Relaxed surfaces of NiAlCo3Si3 (P21)

Miller indices refer to the conventional cell with roughly a = 4.4 Å, b = 4.4 Å, c = 8.9 Å, beta = 90.3°. A slab's termination, or an adsorbate's site, needn't be the most stable one. Unless it was free, the lattice is the bulk crystal's, which may come from another functional.

A (001) slab (4 Al, 12 Co, 4 Ni and 12 Si atoms), relaxed in r2SCAN with the first 16 atoms held:
32
Lattice="4.4222 0 0 0 4.4304 0 0 0 30.4449" pbc="T T F"
Co 0.69 0.632 11.318
Si 1.546 2.899 11.4
Si 2.968 0.699 12.23
Co 3.796 2.868 12.224
Al 0.733 1.532 13.622
Ni 1.668 3.786 13.553
Al 3.84 3.747 14.492
Ni 2.906 1.57 14.561
Co 0.777 0.652 15.89
Si 1.605 2.914 15.884
Si 3.027 0.684 16.714
Co 3.883 2.847 16.796
Co 1.684 3.785 18.035
Si 0.817 1.522 18.079
Si 3.832 3.738 18.908
Co 2.964 1.57 18.953
Co 0.717 0.609 7.139
Si 1.524 2.806 7.1
Si 2.935 0.673 7.706
Co 3.776 2.849 7.912
Si 0.729 1.516 9.21
Co 1.616 3.764 9.193
Si 3.76 3.743 10.017
Co 2.881 1.571 10.067
Co 0.754 0.638 20.203
Si 1.62 2.892 20.282
Si 3.041 0.708 21.103
Co 3.881 2.894 21.073
Ni 1.705 3.804 22.387
Al 0.778 1.564 22.6
Ni 2.97 1.606 23.244
Al 3.877 3.825 23.393

A (100) slab (6 Al, 18 Co, 6 Ni and 18 Si atoms), relaxed in r2SCAN:
48
Lattice="4.4304 0 0 0 8.874 0 0 0 26.0567" pbc="T T F"
Ni 1.516 0.593 7.076
Si 0.697 2.8 7.218
Co 1.54 4.94 7.236
Si 0.742 7.144 7.163
Al 3.734 0.473 7.784
Si 3.758 4.901 7.766
Co 2.916 7.076 7.949
Co 2.883 2.775 8.021
Al 1.546 8.506 9.245
Co 0.621 1.868 9.333
Si 1.519 4.063 9.338
Co 0.635 6.201 9.295
Si 2.903 1.859 10.122
Si 2.902 6.263 10.09
Co 3.792 4.025 10.192
Ni 3.796 8.429 10.167
Ni 1.562 0.554 11.438
Si 0.677 2.712 11.548
Co 1.564 4.957 11.463
Si 0.693 7.119 11.514
Si 3.731 4.923 12.323
Co 2.858 7.116 12.336
Al 3.743 0.499 12.355
Co 2.838 2.805 12.389
Co 0.643 1.908 13.72
Si 1.516 4.101 13.734
Co 0.622 6.219 13.667
Al 1.528 8.525 13.702
Si 2.908 1.905 14.542
Si 2.892 6.312 14.509
Co 3.78 4.067 14.594
Ni 3.778 8.47 14.619
Ni 1.581 0.595 15.89
Co 1.576 5 15.865
Si 0.687 7.165 15.935
Si 0.687 2.761 15.966
Si 3.735 4.961 16.719
Co 2.836 7.156 16.723
Al 3.761 0.518 16.812
Co 2.85 2.823 16.762
Co 0.668 6.249 18.035
Co 0.701 1.949 18.107
Si 1.543 4.123 18.291
Al 1.518 8.552 18.273
Co 3.755 4.084 18.821
Si 2.912 6.225 18.839
Si 2.957 1.881 18.894
Ni 3.732 8.431 18.981

A (010) slab (6 Al, 18 Co, 6 Ni and 18 Si atoms), relaxed in r2SCAN with the first 16 atoms held:
48
Lattice="4.4222 0 0 -0.0754 8.8736 0 0 0 26.035" pbc="T T F"
Co 0.615 2.739 11.44
Si 2.892 1.827 11.508
Si 2.876 6.216 11.493
Co 0.627 7.041 11.461
Al 0.657 0.435 12.341
Si 0.666 4.851 12.331
Co 2.814 3.978 12.378
Ni 2.755 8.369 12.379
Co 3.72 1.833 13.677
Si 1.471 2.657 13.708
Co 3.732 6.135 13.656
Si 1.454 7.047 13.723
Si 3.681 4.022 14.547
Ni 1.592 0.504 14.595
Co 1.533 4.896 14.594
Al 3.69 8.438 14.556
Si 2.808 1.909 7.146
Co 0.605 2.747 7.171
Si 2.725 6.246 7.182
Co 0.523 6.993 7.205
Al 0.626 0.451 7.676
Si 0.644 4.857 7.864
Ni 2.742 8.425 7.898
Co 2.808 4.04 8.02
Co 3.72 1.824 9.262
Si 1.473 2.651 9.282
Co 3.698 6.124 9.294
Si 1.44 7.07 9.294
Ni 1.586 0.508 10.128
Si 3.68 4.014 10.135
Al 3.699 8.446 10.082
Co 1.532 4.906 10.174
Co 0.613 2.741 15.874
Si 2.872 6.231 15.934
Co 0.635 7.066 15.902
Si 2.891 1.806 15.956
Si 0.674 4.861 16.742
Al 0.664 0.438 16.792
Co 2.833 3.961 16.759
Ni 2.777 8.366 16.812
Co 3.752 6.182 18.048
Co 3.714 1.85 18.103
Si 1.474 2.647 18.24
Si 1.483 7.089 18.312
Co 1.582 4.861 18.819
Ni 1.625 0.492 18.933
Si 3.805 4.052 18.856
Al 3.768 8.448 19.056

A (011) slab (6 Al, 18 Co, 6 Ni and 18 Si atoms), relaxed in r2SCAN with the first 16 atoms held:
48
Lattice="4.4222 0 0 -0.0754 9.9182 0 0 0 24.5517" pbc="T T F"
Ni 1.592 4.121 10.977
Si 0.666 8.979 10.974
Co 0.615 6.691 11.12
Si 1.53 1.647 11.238
Al 3.765 3.263 11.362
Co 2.814 8.218 11.406
Co 3.808 0.8 11.585
Si 2.892 5.905 11.588
Co 1.609 0.111 12.978
Al 0.657 5.032 12.955
Co 0.702 2.61 13.181
Si 1.471 7.631 13.186
Si 3.681 9.226 13.326
Ni 2.83 4.209 13.409
Co 3.72 6.879 13.526
Si 2.951 1.886 13.578
Si 0.626 6.985 7.041
Ni 1.655 2.067 7.143
Al 3.829 1.255 7.204
Co 0.614 4.747 7.279
Si 1.553 9.64 7.284
Si 2.865 3.993 7.477
Co 2.795 6.319 7.535
Co 3.792 8.771 7.679
Al 0.636 3.047 8.961
Co 1.567 8.094 9.028
Co 0.696 0.632 9.216
Si 1.466 5.63 9.217
Ni 2.832 2.2 9.446
Si 3.7 7.249 9.374
Co 3.706 4.888 9.568
Si 2.899 9.848 9.604
Si 0.756 1.021 14.937
Ni 1.568 6.135 14.961
Co 0.592 8.664 15.084
Si 1.543 3.646 15.199
Co 2.892 0.273 15.34
Al 3.773 5.274 15.338
Co 3.836 2.766 15.508
Si 2.878 7.864 15.611
Co 1.655 2.052 16.882
Co 0.696 4.535 17.087
Al 0.676 7.007 17.199
Si 1.446 9.609 17.193
Si 3.853 1.304 17.256
Ni 2.87 6.174 17.316
Co 3.685 8.941 17.381
Si 2.919 3.905 17.484

A (104) slab (12 Al, 36 Co, 12 Ni and 36 Si atoms), relaxed in r2SCAN:
96
Lattice="4.4304 0 0 0 19.7224 0 0 0 24.6281" pbc="T T F"
Si 0.636 0.454 7.063
Al 1.626 3.158 7.135
Si 0.653 10.352 7.101
Al 3.795 4.781 7.224
Co 1.577 15.292 7.179
Ni 1.607 5.58 7.281
Si 1.621 12.958 7.295
Si 3.769 14.609 7.334
Co 0.584 17.877 7.275
Co 0.629 8.094 7.377
Si 2.82 17.229 7.436
Co 2.837 19.539 7.407
Si 2.889 7.395 7.54
Ni 3.848 2.317 7.645
Co 2.835 9.688 7.584
Co 3.843 12.198 7.681
Ni 1.588 1.658 9.035
Si 0.674 16.291 8.982
Si 0.647 6.454 9.063
Co 1.6 11.463 9.068
Co 0.65 13.951 9.178
Al 1.514 18.905 9.213
Co 0.647 4.156 9.265
Si 1.516 9.003 9.272
Al 3.745 0.76 9.404
Si 3.758 10.646 9.393
Co 2.849 15.534 9.383
Co 2.83 5.701 9.549
Si 2.927 3.413 9.591
Si 2.923 13.249 9.608
Ni 3.744 18.041 9.585
Co 3.76 8.222 9.654
Si 0.68 2.494 11.003
Co 1.559 7.511 11.033
Si 0.704 12.335 11.012
Ni 1.567 17.406 11.039
Co 0.637 10.008 11.149
Al 1.529 14.975 11.231
Co 0.647 0.181 11.27
Si 1.503 5.073 11.271
Si 3.728 6.703 11.39
Co 2.875 11.589 11.372
Al 3.747 16.538 11.395
Co 2.839 1.763 11.486
Co 3.775 4.275 11.611
Si 2.902 9.285 11.615
Ni 3.786 14.104 11.584
Si 2.913 19.158 11.62
Co 1.56 3.551 13.017
Si 0.698 8.391 13.008
Ni 1.571 13.445 13.044
Si 0.686 18.263 13.013
Co 0.624 6.064 13.142
Si 1.513 1.123 13.238
Al 1.532 11.01 13.234
Co 0.66 15.96 13.256
Si 3.718 2.753 13.357
Co 2.863 7.646 13.358
Al 3.744 12.574 13.397
Co 2.852 17.541 13.48
Co 3.774 0.315 13.595
Si 2.895 5.332 13.625
Ni 3.782 10.143 13.589
Si 2.92 15.213 13.616
Si 0.711 4.413 15.037
Ni 1.529 9.508 15.043
Si 0.708 14.299 15.02
Co 1.544 19.327 14.974
Co 0.614 2.125 15.079
Al 1.53 7.066 15.224
Co 0.634 12.015 15.245
Si 1.543 16.902 15.235
Co 2.863 3.67 15.363
Al 3.729 8.643 15.415
Si 3.731 18.545 15.356
Co 2.865 13.598 15.45
Si 2.862 1.372 15.565
Ni 3.803 6.168 15.593
Si 2.889 11.257 15.647
Co 3.815 16.086 15.56
Co 1.628 15.35 16.947
Ni 1.632 5.509 16.984
Co 0.62 17.861 17.044
Si 0.674 0.431 17.088
Co 0.622 8.009 17.221
Si 0.605 10.32 17.192
Ni 3.823 2.246 17.347
Si 1.554 12.94 17.294
Si 3.836 14.59 17.333
Co 2.845 19.454 17.251
Al 1.58 3.045 17.404
Co 2.799 9.672 17.353
Co 3.792 12.257 17.449
Al 3.841 4.668 17.493
Si 2.868 17.197 17.527
Si 2.851 7.372 17.565

A (10-2) slab (8 Al, 24 Co, 8 Ni and 24 Si atoms), relaxed in r2SCAN:
64
Lattice="4.4304 0 0 0 12.5819 0 0 0 26.1001" pbc="T T F"
Si 0.609 4.191 7.079
Si 0.695 10.291 7.134
Al 1.574 0.19 7.452
Co 2.807 4.699 7.642
Si 1.567 6.575 7.679
Co 2.896 10.824 7.701
Ni 3.831 0.647 8.288
Ni 1.52 2.403 8.335
Co 3.821 7.051 8.335
Co 1.582 8.681 8.518
Al 3.713 2.908 8.999
Si 3.747 9.194 9.063
Co 0.6 4.938 9.223
Co 0.65 11.085 9.27
Si 2.888 5.52 9.745
Si 2.905 11.758 9.746
Si 0.706 0.779 10.095
Si 0.691 7.133 10.158
Al 1.531 3.278 10.633
Co 2.852 1.34 10.725
Co 2.851 7.794 10.716
Si 1.532 9.628 10.742
Ni 3.788 3.893 11.372
Co 3.806 10.224 11.399
Ni 1.569 5.48 11.595
Co 1.572 11.771 11.633
Co 0.635 1.627 12.277
Al 3.752 6.099 12.271
Co 0.645 8.061 12.272
Si 3.739 12.356 12.259
Si 2.901 2.307 12.815
Si 2.913 8.652 12.866
Si 0.698 3.888 13.235
Si 0.686 10.233 13.285
Si 1.524 0.184 13.841
Co 2.86 4.479 13.829
Al 1.537 6.442 13.829
Co 2.85 10.913 13.823
Co 3.787 0.769 14.468
Ni 3.784 7.06 14.505
Co 1.591 2.316 14.701
Ni 1.573 8.647 14.728
Si 3.748 2.912 15.358
Co 0.635 4.746 15.384
Co 0.637 11.2 15.375
Al 3.746 9.262 15.467
Si 2.906 5.407 15.942
Si 2.922 11.761 16.005
Si 0.69 0.782 16.354
Si 0.673 7.02 16.355
Co 2.865 1.455 16.83
Co 2.815 7.602 16.877
Si 1.531 3.347 17.037
Al 1.498 9.632 17.101
Co 3.798 3.86 17.582
Co 1.606 5.489 17.765
Ni 3.735 10.138 17.765
Ni 1.616 11.893 17.812
Co 0.681 1.717 18.399
Si 3.782 5.965 18.422
Co 0.592 7.841 18.458
Al 3.789 12.35 18.648
Si 2.911 2.249 18.966
Si 2.825 8.35 19.021

A (210) slab (12 Al, 36 Co, 12 Ni and 36 Si atoms), relaxed in r2SCAN with the first 32 atoms held:
96
Lattice="8.874 0 0 0.0376 9.903 0 0 0 24.5714" pbc="T T F"
Si 1.877 0.043 10.992
Si 6.267 0.047 10.967
Co 7.111 5.041 10.98
Co 2.809 5.081 11.015
Si 7.11 2.648 11.25
Co 1.914 7.636 11.22
Co 6.216 7.633 11.167
Si 2.72 2.67 11.262
Al 0.505 4.266 11.396
Si 4.921 4.253 11.351
Co 4.066 9.194 11.435
Ni 8.458 9.203 11.454
Ni 0.566 1.831 11.565
Co 4.958 1.842 11.584
Al 8.52 6.838 11.589
Si 4.104 6.867 11.626
Si 6.304 5.986 12.945
Co 2.809 1.117 12.993
Co 7.111 1.077 12.959
Si 1.915 5.982 12.97
Co 6.216 3.669 13.145
Co 1.914 3.672 13.198
Si 2.757 8.609 13.24
Si 7.147 8.586 13.228
Si 4.921 0.289 13.329
Al 0.505 0.301 13.374
Co 4.066 5.23 13.413
Ni 8.458 5.239 13.433
Ni 0.603 7.77 13.544
Si 4.104 2.903 13.605
Al 8.52 2.874 13.568
Co 4.995 7.78 13.563
Si 1.856 7.917 7.091
Si 6.206 7.933 7.072
Al 0.497 2.305 7.214
Co 7.042 2.939 7.191
Co 2.845 3.061 7.229
Si 2.762 0.727 7.318
Si 7.137 0.67 7.342
Al 8.477 4.863 7.322
Si 4.89 2.217 7.399
Co 1.88 5.679 7.365
Co 6.178 5.705 7.358
Ni 8.419 7.263 7.448
Si 4.043 4.967 7.548
Co 4.01 7.271 7.585
Ni 0.599 9.755 7.565
Co 4.986 9.778 7.692
Si 1.835 4.015 8.988
Si 6.273 4.028 8.962
Co 7.141 9.017 9.04
Co 2.826 9.063 9.059
Co 1.868 1.721 9.235
Si 7.127 6.599 9.241
Co 6.179 1.689 9.258
Si 2.694 6.604 9.285
Ni 8.426 3.26 9.447
Al 0.508 8.221 9.393
Si 4.935 8.213 9.393
Co 4.018 3.244 9.505
Al 8.517 0.917 9.574
Ni 0.493 5.776 9.558
Co 4.94 5.787 9.63
Si 4.065 0.94 9.651
Si 6.357 1.998 14.94
Co 7.139 7.037 14.918
Si 1.919 1.995 14.973
Co 2.809 7.048 14.951
Co 6.23 9.607 15.095
Si 2.763 4.632 15.215
Si 7.184 4.624 15.227
Co 1.942 9.596 15.159
Si 4.956 6.244 15.304
Co 4.078 1.253 15.364
Ni 8.519 1.298 15.43
Al 0.509 6.237 15.391
Co 5.036 3.782 15.502
Ni 0.629 3.782 15.576
Si 4.113 8.824 15.585
Al 8.538 8.817 15.578
Co 2.931 3.045 16.89
Co 7.17 3.026 16.878
Co 6.23 5.603 17.022
Si 1.891 7.867 17.039
Si 6.296 7.907 17.027
Co 1.953 5.568 17.084
Si 7.207 0.631 17.239
Co 4.079 7.189 17.213
Si 2.775 0.679 17.27
Si 5.061 2.228 17.256
Ni 8.48 7.23 17.364
Ni 0.653 9.764 17.448
Co 5.05 9.813 17.352
Al 0.615 2.294 17.474
Si 4.124 4.907 17.512
Al 8.515 4.864 17.658

A (102) slab (8 Al, 24 Co, 8 Ni and 24 Si atoms), relaxed in r2SCAN:
64
Lattice="4.4304 0 0 0 12.4754 0 0 0 26.2786" pbc="T T F"
Al 1.639 5.399 6.999
Si 1.559 11.545 7.138
Si 0.644 2.905 7.695
Ni 3.87 4.851 7.688
Si 0.633 9.143 7.727
Co 3.797 11.024 7.731
Co 2.84 2.432 8.226
Co 2.81 8.679 8.39
Co 0.644 0.74 8.483
Co 0.635 7.044 8.57
Si 2.902 0.278 9.016
Si 2.922 6.513 9.085
Ni 1.578 4.654 9.268
Co 1.575 10.82 9.288
Al 3.745 3.935 9.835
Si 3.735 10.169 9.816
Al 1.532 2.365 10.143
Si 1.509 8.562 10.195
Ni 3.781 1.665 10.765
Si 0.668 6.078 10.787
Co 3.786 7.942 10.796
Si 0.69 12.303 10.765
Co 2.858 11.708 11.356
Co 2.826 5.534 11.484
Co 0.633 10.126 11.671
Co 0.649 3.962 11.788
Ni 1.575 1.521 12.348
Co 1.565 7.714 12.334
Si 2.896 9.597 12.326
Si 2.912 3.377 12.353
Si 3.729 7.066 12.928
Al 3.751 0.811 12.969
Al 1.536 11.749 13.31
Si 1.514 5.493 13.351
Co 3.78 4.845 13.944
Si 0.697 9.182 13.926
Ni 3.79 11.038 13.93
Si 0.681 2.962 13.953
Co 2.864 8.598 14.491
Co 2.849 2.433 14.607
Co 0.611 7.025 14.794
Co 0.643 0.851 14.922
Si 2.905 0.256 15.513
Co 1.571 4.617 15.482
Si 2.883 6.482 15.491
Ni 1.565 10.894 15.514
Si 3.725 3.997 16.084
Al 3.747 10.194 16.136
Al 1.53 8.625 16.443
Si 1.52 2.391 16.463
Co 3.79 1.739 16.99
Ni 3.793 7.906 17.01
Si 0.707 6.046 17.193
Si 0.687 12.281 17.262
Co 2.85 5.516 17.709
Co 2.859 11.819 17.795
Co 0.595 3.881 17.889
Co 0.625 10.128 18.052
Co 1.582 1.535 18.547
Si 2.848 3.417 18.552
Ni 1.655 7.708 18.591
Si 2.86 9.654 18.583
Si 3.775 1.015 19.141
Al 3.854 7.16 19.28

A (012) slab (8 Al, 24 Co, 8 Ni and 24 Si atoms), relaxed in r2SCAN with the first 27 atoms held:
64
Lattice="4.4222 0 0 -0.0754 12.5402 0 0 0 26.21" pbc="T T F"
Al 0.657 10.782 10.747
Si 0.741 4.49 10.755
Co 3.808 6.334 10.786
Co 2.889 3.906 11.406
Ni 2.83 10.144 11.439
Co 0.69 2.366 11.618
Co 0.702 8.556 11.728
Si 2.968 1.768 12.31
Co 1.609 6.121 12.325
Si 2.951 7.995 12.333
Ni 1.592 12.423 12.294
Si 3.756 5.469 12.909
Al 3.765 11.731 12.93
Si 1.546 3.911 13.28
Si 1.53 10.158 13.324
Co 3.796 3.305 13.84
Al 0.733 1.372 13.882
Si 0.741 7.621 13.891
Co 3.808 9.465 13.921
Co 2.889 7.036 14.541
Ni 2.906 0.735 14.574
Co 0.69 5.497 14.753
Co 0.702 11.686 14.863
Ni 1.668 3.014 15.429
Si 2.968 4.899 15.445
Co 1.609 9.251 15.46
Si 2.951 11.125 15.468
Si 1.518 10.118 7.121
Si 1.603 3.82 7.157
Al 0.654 7.59 7.507
Si 0.678 1.363 7.678
Co 3.833 3.249 7.732
Co 3.751 9.59 7.657
Co 2.846 0.884 8.335
Ni 2.833 7.039 8.308
Co 0.626 11.768 8.464
Co 0.691 5.41 8.562
Si 2.897 11.234 9.031
Si 2.951 4.924 9.088
Ni 1.614 9.265 9.236
Co 1.625 3.01 9.282
Si 3.764 2.346 9.794
Al 3.787 8.583 9.781
Si 1.544 0.749 10.146
Si 1.536 7 10.158
Co 3.801 0.163 10.72
Si 3.763 8.618 16.043
Al 3.835 2.367 16.077
Si 1.604 0.754 16.437
Si 1.555 7.025 16.407
Co 3.817 6.412 16.922
Co 3.89 0.053 16.963
Si 0.75 10.708 17.142
Al 0.763 4.473 17.16
Co 2.904 10.204 17.682
Ni 2.931 3.916 17.796
Co 0.657 8.547 17.849
Co 0.749 2.195 17.956
Si 2.98 1.736 18.533
Ni 1.682 6.23 18.537
Si 2.908 8.102 18.492
Co 1.639 12.37 18.505
Si 3.825 11.845 19.092
Al 3.886 5.71 19.234

A (10-4) slab (12 Al, 36 Co, 12 Ni and 36 Si atoms), relaxed in r2SCAN:
96
Lattice="4.4304 0 0 0 19.8572 0 0 0 24.5762" pbc="T T F"
Al 1.495 16.162 6.893
Co 0.657 1.58 7.085
Si 1.587 6.508 7.075
Si 2.924 2.222 7.334
Si 0.613 3.878 7.289
Co 1.609 8.775 7.349
Co 0.646 11.353 7.262
Ni 1.526 18.465 7.29
Si 2.895 12.056 7.394
Si 0.64 13.663 7.352
Al 3.737 19.406 7.407
Co 3.826 7.176 7.538
Si 3.797 9.473 7.507
Ni 3.764 16.97 7.549
Co 2.822 4.634 7.607
Co 2.859 14.418 7.736
Al 1.54 0.362 8.899
Co 0.627 5.416 9.007
Si 1.561 10.379 9.035
Co 0.593 15.194 9.114
Ni 1.569 2.748 9.166
Si 0.714 7.825 9.247
Si 2.906 6.157 9.349
Co 1.572 12.688 9.261
Si 0.668 17.65 9.253
Si 2.86 16.03 9.388
Ni 3.797 1.165 9.45
Co 3.827 11.152 9.509
Al 3.742 3.545 9.606
Co 2.904 8.626 9.576
Co 2.859 18.405 9.647
Si 3.723 13.436 9.67
Al 1.536 4.354 10.971
Co 0.674 9.359 10.978
Si 1.515 14.34 11.039
Co 0.625 19.168 11.028
Ni 1.583 6.724 11.121
Si 0.701 1.75 11.219
Co 1.553 16.642 11.179
Si 2.889 0.123 11.318
Si 0.698 11.741 11.282
Si 2.932 10.101 11.361
Ni 3.791 5.165 11.45
Co 3.777 15.105 11.464
Co 2.867 2.497 11.602
Al 3.763 7.523 11.595
Co 2.851 12.552 11.578
Si 3.719 17.403 11.602
Co 0.635 3.272 12.999
Al 1.547 8.301 12.981
Co 0.651 13.328 12.974
Si 1.504 18.279 12.975
Co 1.561 0.72 13.112
Ni 1.576 10.66 13.126
Si 0.717 5.724 13.215
Si 2.913 4.083 13.294
Si 0.674 15.701 13.258
Si 2.916 14.074 13.357
Co 3.768 19.04 13.397
Si 3.731 1.484 13.537
Ni 3.798 9.1 13.455
Co 2.84 16.514 13.549
Co 2.889 6.466 13.598
Al 3.751 11.47 13.605
Si 1.508 2.388 14.907
Co 0.644 17.277 14.929
Co 0.689 7.198 15
Al 1.527 12.279 14.97
Co 1.612 4.672 15.067
Ni 1.582 14.659 15.126
Si 0.691 9.667 15.228
Si 0.645 19.652 15.188
Co 3.787 3.136 15.315
Si 2.929 7.999 15.33
Si 2.883 18.031 15.323
Ni 3.785 13.076 15.411
Co 2.808 0.631 15.462
Si 3.776 5.446 15.541
Co 2.843 10.409 15.569
Al 3.755 15.462 15.677
Co 0.643 1.407 16.841
Co 1.611 8.648 17.038
Co 0.607 11.19 16.969
Ni 1.549 18.712 17.028
Si 1.581 6.352 17.07
Si 2.855 2.161 17.224
Si 0.68 3.768 17.182
Co 3.824 7.05 17.228
Si 0.708 13.602 17.242
Al 1.521 16.276 17.17
Co 2.862 4.471 17.314
Si 2.828 11.946 17.287
Ni 3.741 17.217 17.286
Si 3.802 9.316 17.501
Co 2.873 14.244 17.491
Al 3.71 19.52 17.683

A (10-1) slab (6 Al, 18 Co, 6 Ni and 18 Si atoms), relaxed in r2SCAN:
48
Lattice="4.4304 0 0 0 9.9484 0 0 0 26.9309" pbc="T T F"
Si 0.696 7.618 7.186
Co 2.914 7.937 7.863
Co 1.553 5.73 8.155
Al 1.582 9.88 8.209
Si 3.769 5.914 8.611
Si 0.698 3.814 9.037
Ni 3.825 0.135 9.144
Co 0.621 7.764 9.447
Ni 1.537 1.771 9.713
Co 2.872 4.196 9.803
Si 2.891 8.227 10.088
Si 1.513 5.907 10.415
Al 3.733 2.068 10.525
Si 0.695 9.647 10.908
Co 3.789 6.267 11.199
Co 0.618 3.949 11.354
Co 2.838 0.055 11.665
Co 1.563 7.667 11.894
Si 2.9 4.302 12.084
Al 1.533 1.93 12.197
Si 3.727 8.029 12.655
Si 0.674 5.678 12.983
Ni 3.786 2.286 13.088
Co 0.622 9.789 13.232
Co 2.837 6.157 13.699
Ni 1.571 3.712 13.842
Si 2.889 0.319 13.948
Si 1.511 7.917 14.276
Al 3.748 4.067 14.734
Si 0.684 1.695 14.847
Co 3.778 8.279 15.037
Co 0.623 5.942 15.266
Co 2.834 2.049 15.577
Co 1.574 9.679 15.732
Si 2.91 6.299 16.023
Al 1.518 3.93 16.406
Si 3.729 0.091 16.516
Si 0.675 7.719 16.843
Co 0.657 1.801 17.128
Ni 3.752 4.227 17.218
Co 2.836 8.182 17.484
Ni 1.609 5.863 17.787
Si 2.914 2.184 17.894
Si 1.554 0.084 18.32
Al 3.797 6.066 18.722
Co 3.769 0.268 18.776
Co 0.698 8.009 19.068
Si 2.912 8.328 19.745

A (110) slab (8 Al, 24 Co, 8 Ni and 24 Si atoms), relaxed in r2SCAN with the first 24 atoms held:
64
Lattice="6.2598 0 0 -0.0533 8.8738 0 0 0 26.1665" pbc="T T F"
Co 4.678 4.019 11.376
Ni 4.637 8.411 11.392
Co -0.029 6.178 11.615
Co 6.237 1.876 11.664
Co 2.461 2.786 12.277
Si 0.566 4.07 12.294
Co 2.484 7.088 12.258
Al 0.578 8.486 12.267
Al 3.128 0.486 12.897
Si 3.127 4.902 12.858
Si 4.671 2.71 13.274
Si 4.67 7.1 13.27
Ni 5.384 0.561 13.827
Si 0.994 1.883 13.848
Co 5.341 4.952 13.842
Si 0.971 6.273 13.823
Co 1.554 4.038 14.506
Ni 1.513 8.43 14.522
Co 3.107 6.197 14.745
Co 3.113 1.895 14.794
Co 5.596 2.805 15.407
Si 3.701 4.088 15.423
Co 5.62 7.107 15.387
Al 3.714 8.504 15.397
Si 4.827 2.74 7.1
Si 4.786 7.085 7.102
Ni 5.422 0.524 7.531
Si 1.044 1.811 7.659
Co 5.367 4.927 7.691
Si 0.999 6.166 7.672
Ni 1.443 8.38 8.214
Co 1.487 3.974 8.33
Co 3.16 1.87 8.488
Co 3.128 6.177 8.477
Si 3.663 4.053 9.039
Al 3.677 8.498 8.984
Co 5.612 2.786 9.243
Co 5.596 7.079 9.226
Al 6.242 0.464 9.755
Si 0.002 4.892 9.768
Si 1.576 2.681 10.147
Si 1.554 7.101 10.116
Ni 2.259 0.531 10.683
Si 4.115 1.858 10.704
Co 2.225 4.943 10.726
Si 4.083 6.26 10.687
Si -0.027 4.919 15.986
Al 6.24 0.482 16.063
Si 1.543 2.714 16.391
Si 1.537 7.15 16.401
Co 2.231 5.006 16.864
Ni 2.256 0.584 16.958
Si 4.173 1.903 17.107
Si 4.167 6.317 17.068
Co 4.656 4.064 17.636
Ni 4.616 8.467 17.721
Co 0.061 6.168 17.815
Co 0.061 1.896 17.884
Co 2.473 2.852 18.436
Co 2.494 7.153 18.427
Si 0.561 4.073 18.486
Al 0.528 8.483 18.659
Si 3.005 4.988 19.012
Al 3.052 0.581 19.204

A (001) slab (12 Al, 36 Co, 12 Ni and 36 Si atoms), relaxed in r2SCAN:
96
Lattice="4.4304 0 0 0 13.2666 0 0 0 32.7756" pbc="T T F"
Al 1.645 12.51 7.156
Ni 3.845 11.543 7.331
Al 3.8 0.711 7.846
Al 3.735 9.267 7.865
Ni 1.587 10.303 8.118
Ni 1.609 1.42 8.228
Si 2.918 2.929 9.236
Si 2.881 7.191 9.35
Co 0.666 3.621 9.383
Co 0.674 8.06 9.364
Si 2.888 11.659 9.38
Co 0.627 12.524 9.413
Si 0.708 5.82 10.013
Si 0.644 1.406 10.211
Co 2.878 5.004 10.219
Si 0.652 10.239 10.165
Co 2.836 0.503 10.303
Co 2.823 9.355 10.273
Co 3.755 2.751 11.498
Si 1.529 3.616 11.494
Co 3.807 7.155 11.481
Si 1.522 8.016 11.542
Co 3.767 11.58 11.517
Si 1.498 12.456 11.567
Si 3.75 5.015 12.327
Si 3.729 0.604 12.387
Co 1.555 1.481 12.421
Co 1.583 5.883 12.39
Si 3.731 9.43 12.37
Co 1.556 10.306 12.42
Co 0.629 3.666 13.632
Co 0.632 8.078 13.647
Si 2.895 2.813 13.725
Si 2.901 7.216 13.726
Si 2.887 11.643 13.75
Co 0.62 12.502 13.668
Co 2.865 4.974 14.542
Si 0.698 5.802 14.544
Co 2.852 0.555 14.562
Si 0.688 1.384 14.568
Co 2.862 9.391 14.555
Si 0.692 10.221 14.57
Ni 3.775 2.678 15.881
Al 1.523 3.616 15.943
Ni 3.784 7.102 15.877
Ni 3.778 11.522 15.893
Al 1.529 8.037 15.951
Al 1.524 12.458 15.966
Al 3.738 0.505 16.832
Al 3.739 4.929 16.809
Al 3.744 9.35 16.824
Ni 1.56 1.442 16.894
Ni 1.563 5.865 16.883
Ni 1.569 10.286 16.899
Si 2.904 2.736 18.208
Co 0.636 3.565 18.214
Si 2.908 7.166 18.205
Co 0.647 7.996 18.22
Si 2.913 11.585 18.231
Co 0.649 12.413 18.233
Si 0.672 5.744 19.026
Si 0.686 10.171 19.05
Co 2.844 0.455 19.144
Si 0.68 1.307 19.051
Co 2.835 4.885 19.108
Co 2.847 9.31 19.129
Co 3.77 2.64 20.354
Si 1.514 3.517 20.389
Co 3.771 7.082 20.355
Si 1.515 7.957 20.406
Co 3.798 11.504 20.386
Si 1.535 12.372 20.448
Si 3.713 4.932 21.208
Si 3.737 9.371 21.234
Si 3.744 0.505 21.282
Co 1.54 1.37 21.277
Co 1.552 5.807 21.259
Co 1.592 10.232 21.295
Co 0.621 3.617 22.473
Co 0.608 8.033 22.503
Si 2.859 2.715 22.565
Si 2.867 7.148 22.611
Co 0.663 12.383 22.556
Si 2.923 11.567 22.762
Co 2.881 0.499 23.393
Co 2.842 4.863 23.362
Si 0.673 5.728 23.396
Co 2.89 9.327 23.411
Si 0.666 10.196 23.426
Si 0.703 1.192 23.54
Ni 3.824 2.701 24.547
Ni 3.803 7.084 24.658
Al 1.584 3.409 24.93
Al 1.52 8.12 24.911
Ni 1.63 5.844 25.444
Al 3.86 4.877 25.62
